Relaxed point defects in Ge8Ca15SiO32 (P1)

Each is one defect in a periodic cell, named by the atoms that it adds and removes. Nearby atoms may have rearranged, and its site needn't be the most stable one. Unless it was free, the lattice is the bulk crystal's, which may come from another functional.

One Ge vacancy (Ca30Ge15O64Si2), relaxed in r2SCAN:
111
Lattice="10.4828 0.0333 -0.0295 0.0357 11.2238 0.0059 10.4803 11.2642 13.6701" pbc="T T T"
Ca 5.152 0.153 0.04
Ca 8.019 5.544 0.02
Ca 2.512 5.644 0.022
Ca 10.479 0.409 0.069
O 1.715 1.968 0.313
O 6.395 7.324 0.304
O 1.144 7.594 0.311
O 6.508 2.204 0.84
Ge 5.16 3.268 1.566
O 6.247 4.85 1.628
O 11.557 5.226 1.616
Si 2.305 1.425 1.718
O 4.025 1.605 1.682
O 3.842 6.635 1.686
Ge 5.575 6.595 1.683
O 9.091 6.783 1.679
Ge 10.842 6.816 1.665
Ca 2.634 8.883 1.734
Ca 7.893 8.859 1.705
O 6.638 10.928 1.711
O 1.806 11.065 1.744
O 8.97 12.208 1.703
Si 7.397 12.39 1.942
O 6.404 7.29 3.068
O 11.629 7.568 3.075
O 12.263 13.252 3.101
O 4.415 3.783 3.243
Ca 8.032 5.479 3.322
Ca 12.97 5.551 3.284
O 6.836 12.965 3.35
Ca 10.512 11.675 3.373
Ca 5.183 11.372 3.479
O 3.792 9.436 3.721
O 8.999 9.485 3.671
O 9.343 3.669 3.904
Ge 4.978 4.53 4.862
O 4.123 6.077 4.908
O 6.692 4.641 5.034
Ca 5.318 8.08 5.033
Ca 10.533 8.17 5.038
O 9.397 6.179 5.072
O 6.502 10.226 5.096
Ge 8.258 10.217 5.087
Ge 13.473 10.19 5.102
O 11.734 10.313 5.064
Ge 10.136 4.546 5.173
O 11.889 4.616 5.154
O 9.054 11.809 5.179
O 14.246 11.796 5.185
Ca 7.879 13.739 5.234
Ca 13.018 13.694 5.178
O 14.711 14.951 6.179
O 8.987 9.408 6.497
O 14.227 9.371 6.484
Ca 13.166 5.702 6.72
O 9.405 15.123 6.651
Ca 7.891 5.714 6.789
Ca 10.508 11.21 6.848
Ca 5.272 11.192 6.853
O 6.356 7.516 7.132
O 11.648 7.526 7.105
O 6.728 13.089 7.181
O 11.986 13.1 7.16
Ca 7.95 8.806 8.543
Ca 13.179 8.792 8.544
O 14.5 12.324 8.537
Ca 10.485 14.439 8.537
Ca 15.729 14.418 8.49
O 11.739 16.369 8.503
O 16.9 16.379 8.511
O 9.183 17.936 8.533
O 14.402 17.878 8.515
Ge 10.935 17.965 8.513
Ge 16.145 17.994 8.516
O 6.745 10.719 8.584
O 12.001 10.729 8.578
Ge 7.514 12.325 8.565
O 9.255 12.276 8.563
Ge 12.753 12.34 8.56
O 17.216 13.153 9.914
O 11.67 18.741 9.932
O 16.87 18.776 9.929
O 11.994 13.122 9.954
Ca 10.49 11.274 10.287
Ca 15.737 11.281 10.261
Ca 7.926 16.944 10.255
Ca 13.168 16.9 10.261
O 9.387 15.113 10.45
O 14.22 9.427 10.613
O 8.958 9.465 10.615
O 14.663 14.992 10.76
Ca 18.377 13.847 11.803
O 14.255 11.846 11.934
Ca 13.017 13.742 11.95
Ge 10.154 15.803 11.91
O 11.902 15.87 11.896
Ge 13.466 10.243 11.999
O 11.725 10.347 12.033
Ge 18.718 10.28 12.01
O 16.964 10.361 12.045
O 19.471 11.895 11.957
O 17.169 15.892 11.986
O 9.414 17.434 11.975
Ca 10.556 19.425 12.006
Ca 15.817 19.389 12.021
Ge 15.445 15.842 12.083
O 14.623 17.399 12.066
O 19.808 14.984 13.147
O 14.3 20.74 13.416
O 19.507 20.744 13.405
O 14.799 15.075 13.654
